Relaxed structures from a DFT study of a free-standing (101) film of 6 cation layers cut from tetragonal (P42/nmc) HfO2; indexed on a 3.6 × 3.6 × 5.2 Å cell, 1×2 cell, bare, doped with 1 Si for Hf per 89 Å² cell

They can include metastable forms, forms that only their symmetry keeps from distorting, and reference structures, such as a clean host or a free molecule. Many lattices were held, and may come from another functional. Learned potentials proposed many of the starting structures, and made any amorphous part.

A film (47 Hf, 96 O and 1 Si atoms), relaxed in r2SCAN+rVV10:
144
Lattice="7.1306 0 0 7.1306 12.539 0 0 0 31.1" pbc="T T F"
O 10.292 6.32 7.017
O 7.576 12.5 7.175
O 3.632 0.276 7.331
O 7.076 6.599 7.355
O 5.225 3.643 7.486
O 8.736 3.792 7.454
O 9.143 9.846 7.503
O 12.606 9.822 7.643
Hf 9.078 7.567 7.973
Hf 3.37 4.624 8.14
Hf 6.977 4.605 8.065
Hf 1.677 1.256 8.208
Hf 7.366 10.809 8.188
Hf 10.846 10.937 8.161
Hf 5.117 1.544 8.271
Hf 5.635 7.789 8.386
O 7.053 2.144 8.667
O 3.361 2.405 8.756
O 5.191 5.83 8.926
O 10.745 8.191 8.962
O 7.413 8.586 8.973
O 12.58 12.133 8.986
O 8.912 5.899 9.15
O 9.08 11.967 9.127
O 6.966 4.344 10.061
O 10.946 10.515 10.141
O 3.529 4.443 10.246
O 7.174 10.747 10.262
O 1.694 1.628 10.44
O 5.215 1.813 10.35
O 5.556 7.85 10.521
Hf 5.394 5.572 10.968
O 8.977 7.827 10.97
Hf 3.436 2.549 11.064
Hf 7.033 2.521 11.068
Hf 10.824 8.705 11.104
Hf 12.444 11.836 11.064
Hf 9.022 5.721 11.192
Hf 7.274 8.897 11.158
Hf 8.802 12.017 11.199
O 3.572 0.234 11.567
O 7 0.366 11.575
O 3.747 6.459 11.823
O 8.817 3.748 11.893
O 7.105 6.216 11.889
O 5.323 3.789 12.011
O 12.568 9.989 11.992
O 8.956 10.131 11.988
O 3.474 2.349 13.114
O 7.092 2.369 13.142
O 7.219 8.548 13.202
O 10.729 8.61 13.197
O 8.862 12.427 13.298
O 12.495 12.179 13.377
O 9.008 5.803 13.502
O 5.356 5.771 13.808
Hf 3.579 0.457 14.011
Hf 8.909 3.56 13.95
Hf 7.094 0.52 14.082
Hf 5.35 3.643 14.076
Hf 7.186 6.681 14.063
Hf 10.749 6.777 14.106
Hf 8.947 9.764 14.06
Hf 12.481 9.929 14.083
O 10.65 10.835 14.386
O 7.222 10.79 14.532
O 3.49 4.277 14.838
O 7.2 4.347 14.768
O 5.305 1.721 14.88
O 1.687 1.789 14.999
O 8.971 7.922 14.958
O 5.355 8.07 14.96
O 3.563 0.299 16.048
O 7.043 0.322 16.142
O 7.113 6.512 16.144
O 10.775 6.545 16.167
O 12.477 10.436 16.201
O 9.028 10.137 16.28
O 5.332 3.755 16.473
O 8.876 3.754 16.758
Hf 5.275 1.522 16.925
Hf 7.222 10.914 16.92
Hf 1.683 1.603 17.031
Hf 3.552 4.682 17.043
Hf 7.081 4.683 17.025
Hf 5.418 7.711 17.008
Hf 8.994 7.9 17.062
Hf 10.742 11.027 17.064
O 7.134 8.791 17.229
O 10.846 8.788 17.517
O 3.546 2.273 17.711
O 6.985 2.305 17.791
O 8.923 12.185 17.781
O 5.366 5.874 17.927
O 8.991 6.048 17.916
O 12.291 12.303 18.014
O 7.145 10.805 18.968
O 7.227 4.545 19.082
O 3.554 4.404 19.169
O 5.541 8.127 19.242
O 8.917 8.484 19.166
O 10.593 10.842 19.161
O 1.677 1.641 19.373
O 5.232 1.737 19.713
Hf 8.842 11.996 19.815
Hf 3.393 2.54 19.942
Hf 9.027 5.598 19.943
Hf 10.842 8.855 19.893
Hf 7.024 2.698 19.997
Hf 5.459 5.858 20.043
O 10.728 6.752 20.063
Hf 7.183 9.049 20.085
Hf 12.255 12.099 20.054
O 7.343 6.724 20.505
O 7.084 0.267 20.572
O 3.344 0.297 20.86
O 8.796 3.716 20.886
O 12.457 10.222 20.854
O 5.663 4.061 20.972
O 8.624 10.373 21.049
O 10.654 8.726 21.886
O 3.705 2.665 21.952
O 9.189 5.971 22.05
O 5.373 6.459 22.098
O 6.977 8.725 22.083
Si 7.002 0.541 22.248
O 6.948 2.184 22.155
O 12.632 12.42 22.396
Hf 7.41 6.786 22.649
O 8.376 12.438 22.781
Hf 5.385 3.573 23.009
Hf 9.161 3.831 22.953
Hf 12.305 9.993 23.006
Hf 3.469 0.831 23.093
Hf 10.791 7.078 23.091
Hf 8.637 10.068 23.052
O 7.244 4.723 23.387
O 10.535 11.081 23.444
O 3.761 4.81 23.599
O 8.85 7.963 23.675
O 2.168 2.143 23.894
O 6.907 10.479 23.876
O 4.909 1.948 24.001
O 4.806 8.329 24.083

A film (47 Hf, 96 O and 1 Si atoms), relaxed in r2SCAN+rVV10:
144
Lattice="7.1306 0 0 7.1306 12.539 0 0 0 31.1" pbc="T T F"
O 0.405 0.031 7.011
O 10.235 6.209 7.172
O 3.63 0.318 7.329
O 7.057 6.511 7.353
O 8.688 3.556 7.494
O 12.576 9.88 7.493
O 9.097 10.033 7.452
O 5.223 3.532 7.623
Hf 1.618 1.288 7.964
Hf 7.325 10.868 8.125
Hf 10.838 10.885 8.055
Hf 3.343 4.524 8.196
Hf 6.983 4.621 8.158
Hf 9.004 7.485 8.219
Hf 5.567 7.783 8.279
Hf 5.069 1.504 8.368
O 10.759 8.35 8.725
O 7.325 8.656 8.746
O 7.083 1.919 8.94
O 12.637 12.085 8.916
O 3.291 2.297 8.953
O 5.211 5.825 8.979
O 8.752 5.661 9.138
O 8.938 12.142 9.123
O 10.872 10.589 10.049
O 6.86 4.223 10.135
O 7.179 10.699 10.225
O 3.517 4.436 10.278
O 5.491 8.026 10.361
O 5.151 1.572 10.503
O 8.97 7.86 10.457
O 1.715 1.541 10.925
Hf 10.78 8.758 11.034
Hf 12.433 11.83 10.96
Hf 7.009 2.417 11.11
Hf 5.366 5.535 11.061
Hf 7.247 8.82 11.061
Hf 3.426 2.579 11.155
Hf 9.013 5.713 11.211
Hf 8.81 11.976 11.17
O 7.11 6.442 11.616
O 10.814 6.608 11.571
O 6.959 0.175 11.794
O 9.019 10.008 11.876
O 10.721 12.499 11.851
O 5.26 3.688 12.004
O 8.837 3.822 11.982
O 12.526 10.035 11.984
O 7.248 8.594 13.103
O 10.744 8.625 13.122
O 3.445 2.255 13.196
O 7.097 2.295 13.206
O 8.972 6.11 13.318
O 5.299 5.874 13.393
O 8.83 12.069 13.471
O 12.466 12.038 13.749
Hf 8.922 9.824 13.934
Hf 7.1 6.695 13.983
Hf 3.515 0.389 14.066
Hf 7.084 0.455 14.108
Hf 8.857 3.459 14.054
Hf 5.337 3.64 14.088
Hf 10.726 6.794 14.075
Hf 12.472 9.907 14.051
O 7.16 4.544 14.354
O 3.458 4.459 14.576
O 10.636 10.623 14.722
O 7.202 10.577 14.785
O 5.413 7.992 14.857
O 1.716 1.62 14.974
O 5.307 1.774 14.954
O 9.032 8.053 14.986
O 7.131 6.553 16.038
O 3.585 0.202 16.145
O 10.835 6.566 16.123
O 7.019 0.267 16.169
O 5.359 4.125 16.236
O 8.743 3.835 16.29
O 12.496 10.047 16.431
O 8.959 10.06 16.687
Hf 3.44 4.62 16.863
Hf 5.44 7.787 16.903
Hf 5.244 1.434 16.989
Hf 8.996 7.894 17.011
Hf 7.149 10.927 17.042
Hf 10.757 10.924 17.045
Hf 1.664 1.625 17.062
Hf 7.07 4.776 17.108
O 3.523 2.486 17.207
O 6.951 2.488 17.581
O 7.156 8.618 17.635
O 8.938 5.937 17.739
O 10.847 8.594 17.726
O 8.789 12.332 17.945
O 5.587 6.062 18.046
O 12.436 12.145 17.954
O 3.512 4.456 18.908
O 10.546 10.803 19.102
O 1.756 2.197 19.234
O 7.286 4.584 19.186
O 7.139 10.693 19.159
O 5.106 1.852 19.276
O 8.98 7.995 19.309
O 5.543 8.089 19.663
Hf 9.136 5.772 19.771
Hf 6.941 2.622 19.851
Hf 7.319 8.879 20.023
Hf 10.808 8.876 19.955
Hf 8.757 11.888 19.958
Hf 12.319 12.157 20.032
Hf 3.483 2.804 20.105
Hf 5.589 5.926 20.103
O 7.045 0.487 20.16
O 10.838 6.641 20.269
O 3.313 0.452 20.562
O 5.37 4.019 20.857
O 7.514 6.603 20.885
O 8.922 10.028 20.952
O 12.196 10.366 20.967
O 9.33 4.216 21.13
O 7.166 2.512 21.862
O 10.832 8.536 21.977
O 3.761 2.472 22.127
O 6.916 8.836 22.088
O 8.584 12.256 22.125
O 5.262 0.178 22.178
O 5.345 6.277 22.401
Hf 3.249 0.522 22.675
O 9.717 6.4 22.94
Si 11.175 7.206 22.92
Hf 6.991 0.86 23.016
Hf 5.635 3.789 22.981
Hf 7.66 6.912 22.953
Hf 12.257 9.933 22.968
Hf 8.511 10.118 22.998
Hf 2.245 3.747 23.093
O 7.479 4.845 23.43
O 10.5 11.012 23.406
O 6.811 11.047 23.629
O 1.879 1.75 23.69
O 3.935 4.276 23.909
O 4.805 8.188 24.032
O 8.43 8.429 24.003
O 5.978 2.155 24.089

A film (47 Hf, 96 O and 1 Si atoms), relaxed in r2SCAN+rVV10:
144
Lattice="7.1306 0 0 7.1306 12.539 0 0 0 30.8" pbc="T T F"
O 0.325 0.098 7.011
O 10.333 6.348 6.983
O 3.723 0.203 7.103
O 7.01 6.494 7.138
O 5.245 3.617 7.324
O 8.773 3.621 7.317
O 9.067 9.89 7.329
O 12.591 9.864 7.359
Hf 3.423 4.584 7.949
Hf 7.015 4.584 7.926
Hf 10.817 10.874 7.935
Hf 1.641 1.353 8.016
Hf 9.056 7.586 8.013
Hf 7.292 10.86 7.958
Hf 5.16 1.441 8.06
Hf 5.567 7.73 8.089
O 7.034 2.173 8.599
O 3.44 2.289 8.617
O 10.794 8.386 8.645
O 7.285 8.564 8.664
O 5.179 5.809 8.802
O 12.636 12.076 8.817
O 8.807 5.748 8.905
O 9.045 12.028 8.881
O 6.956 4.347 9.949
O 3.489 4.393 10.03
O 10.863 10.606 9.967
O 7.226 10.673 10.032
O 5.249 1.64 10.244
O 1.7 1.621 10.268
O 8.993 7.85 10.34
O 5.479 7.877 10.28
Hf 5.369 5.598 10.849
Hf 3.471 2.507 10.863
Hf 7.045 2.495 10.857
Hf 8.971 5.644 10.941
Hf 7.244 8.804 10.885
Hf 10.79 8.751 10.862
Hf 8.879 11.907 10.925
Hf 12.461 11.877 10.876
O 3.551 0.211 11.435
O 7.102 0.24 11.473
O 7.145 6.404 11.532
O 10.753 6.48 11.52
O 8.805 3.742 11.739
O 9.018 10.011 11.74
O 12.571 10.002 11.749
O 5.274 3.737 11.753
O 3.473 2.323 12.921
O 7.033 2.33 12.934
O 7.229 8.565 12.948
O 10.797 8.581 12.939
O 8.921 12.157 13.192
O 12.45 12.171 13.185
O 5.36 5.812 13.286
O 8.951 5.842 13.267
Hf 7.122 0.441 13.789
Hf 3.561 0.468 13.813
Hf 5.341 3.592 13.798
Hf 8.895 3.585 13.81
Hf 7.138 6.7 13.817
Hf 10.73 6.734 13.842
Hf 12.518 9.826 13.809
Hf 8.935 9.864 13.832
O 7.146 10.757 14.272
O 10.751 10.707 14.387
O 3.548 4.379 14.455
O 7.111 4.41 14.47
O 1.699 1.727 14.673
O 5.248 1.727 14.708
O 5.429 7.956 14.701
O 9.017 8.003 14.702
O 7.106 0.289 15.845
O 3.42 0.282 15.871
O 10.752 6.504 15.905
O 7.249 6.552 15.88
O 12.591 10.106 16.103
O 8.905 10.247 16.069
O 8.885 3.803 16.199
O 5.317 3.829 16.254
Hf 1.701 1.523 16.712
Hf 5.286 1.594 16.747
Hf 8.997 7.762 16.744
Hf 10.775 10.9 16.664
Hf 3.509 4.661 16.762
Hf 7.109 4.694 16.787
Hf 5.434 7.881 16.787
Hf 7.179 11.009 16.817
O 10.738 8.737 17.071
O 7.079 2.394 17.349
O 3.464 2.355 17.423
O 7.267 8.719 17.351
O 12.424 12.214 17.514
O 8.973 5.916 17.681
O 5.522 6.044 17.684
O 8.72 12.28 17.762
O 10.72 10.744 18.709
O 3.742 4.529 18.81
O 7.159 4.446 18.897
O 6.974 10.844 18.905
O 5.37 8.41 19.02
O 5.306 1.74 19.053
O 9.121 8.123 19.06
O 1.61 1.83 19.276
Hf 12.272 12.047 19.538
Hf 7.294 8.898 19.613
Hf 3.474 2.617 19.675
Hf 6.975 2.621 19.749
Hf 5.504 5.636 19.704
Hf 9.054 5.885 19.758
Hf 10.775 9.054 19.836
Hf 8.709 12.167 19.826
O 3.434 0.402 19.998
O 7.216 6.751 19.962
O 10.93 6.691 20.308
O 6.794 0.329 20.6
O 8.87 10.288 20.62
O 5.362 3.772 20.676
O 9.201 4.081 20.678
O 12.085 10.469 20.866
O 7.071 8.79 21.627
O 3.451 2.286 21.697
O 7.365 2.557 21.803
O 5.667 5.981 21.877
O 9.004 6.409 21.934
O 10.509 8.728 21.858
O 1.813 0.019 22.119
Hf 3.876 6.781 22.424
O 4.574 0.149 22.632
Si 3.111 0.949 22.632
Hf 6.632 0.639 22.676
Hf 9.141 3.671 22.69
Hf 5.749 3.841 22.727
Hf 7.274 7.115 22.74
Hf 8.647 10.048 22.732
Hf 12.051 9.988 22.825
O 3.769 4.727 23.147
O 6.807 11.115 23.17
O 7.447 4.762 23.361
O 5.249 8.005 23.445
O 10.361 10.544 23.632
O 2.349 1.926 23.748
O 5.864 2.15 23.731
O 8.306 8.401 23.817

A film (47 Hf, 96 O and 1 Si atoms), relaxed in r2SCAN+rVV10:
144
Lattice="7.1306 0 0 7.1306 12.539 0 0 0 31.1" pbc="T T F"
O 10.297 6.354 7.019
O 0.401 0.012 7.184
O 3.628 0.273 7.338
O 7.047 6.615 7.341
O 8.727 3.815 7.448
O 5.247 3.663 7.49
O 9.099 9.872 7.498
O 12.58 9.839 7.638
Hf 9.055 7.593 7.958
Hf 3.373 4.636 8.13
Hf 6.985 4.643 8.073
Hf 1.679 1.282 8.212
Hf 7.324 10.849 8.19
Hf 10.816 10.939 8.162
Hf 5.131 1.553 8.265
Hf 5.594 7.804 8.378
O 7.063 2.172 8.715
O 3.371 2.426 8.71
O 5.168 5.845 8.933
O 10.707 8.248 8.952
O 7.376 8.576 8.972
O 12.586 12.137 8.986
O 8.897 5.922 9.129
O 9.05 11.989 9.115
O 6.989 4.401 10.085
O 3.5 4.447 10.226
O 10.909 10.561 10.152
O 5.204 1.837 10.336
O 7.17 10.73 10.266
O 1.733 1.651 10.432
O 5.491 7.873 10.516
Hf 7.048 2.525 11.039
Hf 5.35 5.593 10.972
O 8.957 7.83 10.965
Hf 3.45 2.576 11.077
Hf 10.775 8.749 11.112
Hf 7.238 8.878 11.146
Hf 12.461 11.843 11.067
Hf 8.943 5.722 11.17
Hf 8.827 12.018 11.19
O 7.02 0.384 11.484
O 3.593 0.255 11.599
O 3.682 6.405 11.846
O 8.802 3.76 11.901
O 7.048 6.31 11.874
O 5.316 3.799 12.001
O 12.545 9.994 11.986
O 8.976 10.127 11.975
O 3.478 2.392 13.138
O 7.104 2.35 13.117
O 7.218 8.613 13.203
O 10.722 8.566 13.202
O 8.858 12.461 13.275
O 12.559 12.197 13.352
O 8.895 5.802 13.513
O 5.34 5.769 13.815
Hf 3.609 0.443 13.98
Hf 8.843 3.566 13.954
Hf 7.118 0.542 14.108
Hf 5.257 3.638 14.065
Hf 10.675 6.721 14.08
Hf 7.117 6.763 14.075
Hf 8.982 9.763 14.053
Hf 12.527 9.944 14.084
O 10.68 10.849 14.243
O 7.269 10.814 14.571
O 7.116 4.217 14.841
O 3.423 4.385 14.804
O 5.297 1.719 14.87
O 5.43 8.081 14.948
O 1.709 1.787 15.02
O 8.949 7.921 14.962
O 3.627 0.233 16.017
O 7.082 6.441 16.135
O 7.036 0.352 16.174
O 10.797 6.632 16.159
O 12.485 10.47 16.179
O 9.12 10.162 16.268
O 5.168 3.705 16.501
O 8.864 3.763 16.787
Hf 5.202 1.486 16.917
Hf 7.263 10.906 16.897
Hf 1.593 1.613 17.043
Hf 6.973 4.598 16.998
Hf 3.474 4.792 17.045
Hf 5.495 7.69 16.99
Hf 9.094 7.958 17.077
O 7.199 8.799 17.138
Hf 10.787 11.044 17.157
O 10.949 8.828 17.559
O 6.91 2.401 17.741
O 3.463 2.063 17.813
O 8.921 12.205 17.795
O 5.352 5.826 17.911
O 9.078 6.133 17.946
O 12.337 12.276 18.054
O 7.21 10.764 18.96
O 3.422 4.316 19.119
O 7.298 4.605 19.088
O 5.688 8.095 19.198
O 8.993 8.555 19.164
O 10.578 10.865 19.243
O 1.486 1.655 19.426
O 5.25 1.716 19.709
Hf 8.7 12.011 19.849
Hf 3.332 2.471 19.91
Hf 6.946 2.77 19.942
Hf 10.949 8.839 19.876
Hf 9.16 5.634 19.99
Hf 5.635 5.964 20.023
O 10.855 6.745 19.967
Hf 12.202 12.076 20.124
Hf 7.272 9.054 20.151
O 7.494 6.803 20.51
O 3.215 0.411 20.765
O 12.53 10.127 20.78
O 6.981 0.062 20.87
O 5.667 4.146 20.942
O 8.809 3.733 21.047
O 8.693 10.411 21.134
O 3.933 2.585 21.85
O 10.746 8.659 21.873
O 9.351 6.093 22.027
O 5.516 6.566 22.007
O 7.101 2.342 22.127
O 7.097 8.749 22.169
O 12.065 12.145 22.321
Si 8.314 3.411 22.623
Hf 7.574 6.818 22.667
Hf 6.754 0.343 22.916
Hf 3.402 0.935 22.902
Hf 5.313 3.619 22.935
Hf 12.176 9.877 22.953
Hf 8.688 10.009 23.111
O 8.754 12.515 23.072
O 7.339 4.62 23.201
Hf 10.964 6.937 23.162
O 2.141 2.582 23.573
O 6.835 10.893 23.629
O 10.485 10.581 23.748
O 5.254 1.677 23.834
O 4.291 5.034 23.775
O 8.903 7.959 23.765
O 5.016 8.24 24.081

A film (47 Hf, 96 O and 1 Si atoms), relaxed in r2SCAN+rVV10:
144
Lattice="7.1306 0 0 7.1306 12.539 0 0 0 31.5" pbc="T T F"
O 10.132 6.236 6.982
O 7.01 6.662 7.259
O 7.661 12.398 7.344
O 8.635 3.823 7.495
O 8.961 9.809 7.542
O 5.24 3.552 7.58
O 3.663 0.124 7.665
O 12.648 9.886 7.672
Hf 8.964 7.573 7.917
Hf 3.287 4.596 8.083
Hf 6.921 4.692 8.064
Hf 5.583 7.828 8.335
Hf 10.744 10.586 8.32
Hf 1.788 0.99 8.423
Hf 7.275 10.77 8.418
Hf 5.133 1.459 8.466
O 10.746 8.381 8.495
O 7.123 1.942 8.892
O 3.325 2.411 8.853
O 5.139 5.881 8.856
O 8.747 5.914 9.129
O 7.33 8.532 9.065
O 12.787 12.082 9.247
O 9.083 11.733 9.381
O 6.722 4.253 10.044
O 3.466 4.592 10.186
O 11.121 10.308 10.267
O 5.162 1.794 10.506
O 5.321 7.876 10.484
O 1.794 1.452 10.619
O 7.228 10.569 10.609
O 9.073 7.935 10.847
Hf 5.311 5.624 10.906
Hf 7.113 2.454 10.956
Hf 3.436 2.726 11.067
Hf 9.02 5.836 11.161
Hf 7.154 8.58 11.274
Hf 12.521 11.629 11.25
O 7.085 6.419 11.497
Hf 10.797 8.706 11.542
Hf 8.793 11.892 11.451
O 8.746 3.832 11.749
O 6.979 0.353 11.792
O 10.754 12.456 11.833
O 10.834 6.515 11.961
O 5.013 3.91 12.077
O 12.611 9.774 12.291
O 9.283 10.082 12.294
O 3.111 2.205 13.04
O 7.019 2.58 13.088
O 7.554 8.334 13.279
O 8.837 5.834 13.447
O 8.784 12.365 13.537
O 10.826 8.512 13.63
O 12.545 12.008 13.59
Hf 8.84 3.619 13.847
O 5.466 5.932 13.791
Hf 3.604 0.427 13.93
Hf 7.04 0.72 14.044
Hf 5.428 3.816 14.09
Hf 10.656 6.504 14.258
Hf 8.967 9.591 14.307
Hf 12.409 9.907 14.384
O 3.488 4.381 14.475
Hf 7.212 6.697 14.505
O 5.199 1.837 14.711
O 10.589 10.872 14.75
O 7.217 10.484 14.809
O 7.226 4.495 14.921
O 1.366 1.977 15.075
O 9.046 7.729 15.282
O 5.758 8.093 15.27
O 6.672 0.211 16.02
O 3.438 0.602 16.035
O 3.976 6.313 16.244
O 5.238 3.83 16.424
O 9.007 9.988 16.542
O 12.366 10.372 16.494
O 7.275 6.491 16.609
Hf 5.264 1.617 16.808
O 9.01 3.956 16.81
Hf 7.18 10.958 16.903
Hf 1.824 1.827 17.047
Hf 10.629 11.277 17.002
Hf 7.061 4.494 17.249
Hf 5.433 7.596 17.246
Hf 8.853 7.888 17.394
O 7.02 2.392 17.463
Hf 3.642 4.701 17.507
O 8.757 12.365 17.632
O 7.034 8.874 17.701
O 10.817 8.463 17.766
O 3.632 2.493 17.898
O 12.047 12.531 18.049
O 5.472 5.734 18.242
O 9.347 6.096 18.323
O 10.23 10.759 18.962
O 6.994 11.152 19.013
O 1.591 1.809 19.337
O 7.524 4.334 19.262
O 8.825 8.482 19.441
O 5.516 7.968 19.528
O 3.756 4.471 19.662
Hf 8.788 12.183 19.726
O 5.406 1.967 19.83
Hf 10.796 8.995 19.821
Hf 7.077 9.292 20.046
Hf 3.421 2.417 20.14
Hf 12.522 12.336 20.065
O 3.417 0.356 20.348
Hf 9.059 5.496 20.292
Hf 5.339 5.973 20.353
Hf 7.156 2.671 20.526
O 10.607 6.91 20.64
O 12.351 10.321 20.626
O 7.408 6.519 20.842
O 7.211 0.539 20.925
O 8.438 10.654 21.064
O 8.988 3.597 21.25
O 5.905 4.229 21.337
O 10.474 9.187 21.865
O 6.815 8.825 22.019
O 3.711 2.187 22.158
O 12.225 12.328 22.19
O 5.335 6.559 22.326
O 9.372 5.778 22.606
O 6.809 2.523 22.732
Hf 7.357 6.922 22.827
Hf 10.658 7.435 22.837
Hf 12.278 10.109 22.848
Si 6.052 4.005 22.987
Hf 8.774 10.333 23.002
Hf 6.74 0.444 23.208
Hf 2.748 3.648 23.199
O 8.737 12.483 23.166
Hf 3.565 0.622 23.571
O 7.123 5.022 23.633
O 8.795 8.214 23.607
O 6.859 10.897 23.65
O 4.605 4.149 23.682
O 10.606 10.996 23.741
O 11.91 8.5 23.949
O 2.504 2.195 24.411
O 5.318 0.809 24.518

A film (47 Hf, 96 O and 1 Si atoms), relaxed in r2SCAN+rVV10:
144
Lattice="7.1306 0 0 7.1306 12.539 0 0 0 31.1" pbc="T T F"
O 7.56 12.529 6.997
O 10.232 6.194 7.152
O 3.662 0.284 7.283
O 7.052 6.479 7.353
O 8.707 3.539 7.467
O 12.578 9.841 7.495
O 9.11 9.967 7.458
O 5.238 3.514 7.583
Hf 1.637 1.269 7.949
Hf 10.84 10.879 8.046
Hf 6.999 4.573 8.131
Hf 7.333 10.831 8.099
Hf 3.363 4.507 8.183
Hf 9.011 7.461 8.208
Hf 5.093 1.482 8.324
Hf 5.571 7.743 8.279
O 10.768 8.292 8.755
O 7.322 8.616 8.761
O 7.097 1.915 8.884
O 3.317 2.269 8.905
O 12.648 12.063 8.895
O 5.18 5.786 8.959
O 8.768 5.637 9.126
O 9 12.108 9.084
O 10.904 10.554 10.041
O 6.862 4.205 10.103
O 7.217 10.69 10.185
O 3.503 4.388 10.272
O 5.503 7.95 10.381
O 5.186 1.567 10.457
O 8.971 7.82 10.471
O 1.72 1.528 10.855
Hf 12.454 11.825 10.94
Hf 5.365 5.511 11.036
Hf 10.781 8.723 11.004
Hf 7.25 8.821 11.042
Hf 7.028 2.409 11.107
Hf 3.455 2.515 11.13
Hf 8.84 11.966 11.136
Hf 9.006 5.663 11.195
O 7.118 6.373 11.638
O 10.802 6.548 11.611
O 3.613 0.002 11.779
O 6.99 0.158 11.759
O 9.033 9.999 11.851
O 12.595 10.024 11.949
O 5.268 3.675 11.975
O 8.782 3.771 11.964
O 7.293 8.547 13.086
O 10.783 8.609 13.079
O 3.472 2.255 13.163
O 7.007 2.268 13.195
O 5.325 5.8 13.402
O 8.97 5.996 13.354
O 8.877 12.093 13.416
O 12.464 12.044 13.719
Hf 8.946 9.819 13.906
Hf 8.885 3.511 14.039
Hf 7.1 6.657 13.952
Hf 10.737 6.764 14.032
Hf 12.508 9.891 14.015
Hf 3.522 0.407 14.091
Hf 7.13 0.412 14.08
Hf 5.333 3.582 14.057
O 7.15 4.473 14.498
O 3.496 4.42 14.578
O 7.227 10.628 14.657
O 10.669 10.621 14.68
O 5.431 7.945 14.8
O 1.701 1.702 14.916
O 9.109 8.065 14.95
O 5.203 1.699 14.968
O 7.223 6.553 16.001
O 7.19 0.283 16.144
O 3.706 6.513 16.076
O 3.23 0.186 16.158
O 5.356 3.99 16.27
O 12.562 10.021 16.307
O 8.857 3.801 16.371
O 8.93 10.089 16.672
Hf 5.442 7.769 16.849
Hf 3.512 4.641 16.934
Hf 10.809 10.859 16.931
Hf 5.316 1.559 16.98
Hf 7.111 4.739 17.025
Hf 9.014 7.875 16.974
Hf 7.133 10.968 17.043
Hf 1.718 1.555 17.052
O 3.585 2.446 17.456
O 6.989 2.489 17.546
O 7.169 8.568 17.622
O 10.854 8.594 17.555
O 12.369 12.237 17.688
O 8.97 5.951 17.802
O 5.578 6.037 17.922
O 8.589 12.267 18.229
O 10.859 10.701 18.942
O 3.685 4.571 18.982
O 6.62 10.681 18.997
O 1.724 2.277 19.095
O 7.217 4.57 19.12
O 9.065 8.129 19.299
O 5.285 1.676 19.376
O 5.432 8.014 19.608
Hf 9.063 5.799 19.839
Hf 7.254 8.952 19.797
Hf 12.225 12.019 19.834
Hf 7.044 2.637 19.914
Hf 3.507 2.702 19.93
Si 8.777 12.156 19.887
Hf 5.592 5.815 20.009
Hf 10.819 8.962 19.986
O 3.091 0.366 20.169
O 0.237 0.35 20.455
O 7.409 6.717 20.59
O 8.793 10.632 20.582
O 10.796 6.569 20.684
O 5.425 3.861 20.808
O 9.139 4.133 20.941
O 12.174 10.26 20.971
O 5.107 0.116 21.82
O 7.229 8.992 21.806
O 3.519 2.416 21.908
O 7.314 2.483 21.943
O 10.342 8.793 22.036
O 5.682 6.01 22.194
Hf 6.858 0.579 22.659
Hf 3.857 6.774 22.735
O 8.815 12.447 22.719
O 9.022 6.2 22.818
Hf 8.774 10.238 22.82
Hf 5.626 3.69 22.891
Hf 7.315 7.287 22.863
Hf 12.261 10.013 22.925
Hf 9.124 3.829 22.998
Hf 3.464 0.833 23.133
O 3.869 4.715 23.439
O 6.785 11.104 23.355
O 5.297 8.089 23.59
O 10.696 11.045 23.581
O 5.479 1.764 23.73
O 7.273 4.389 23.695
O 8.315 8.678 23.97
O 2.376 2.188 24.103
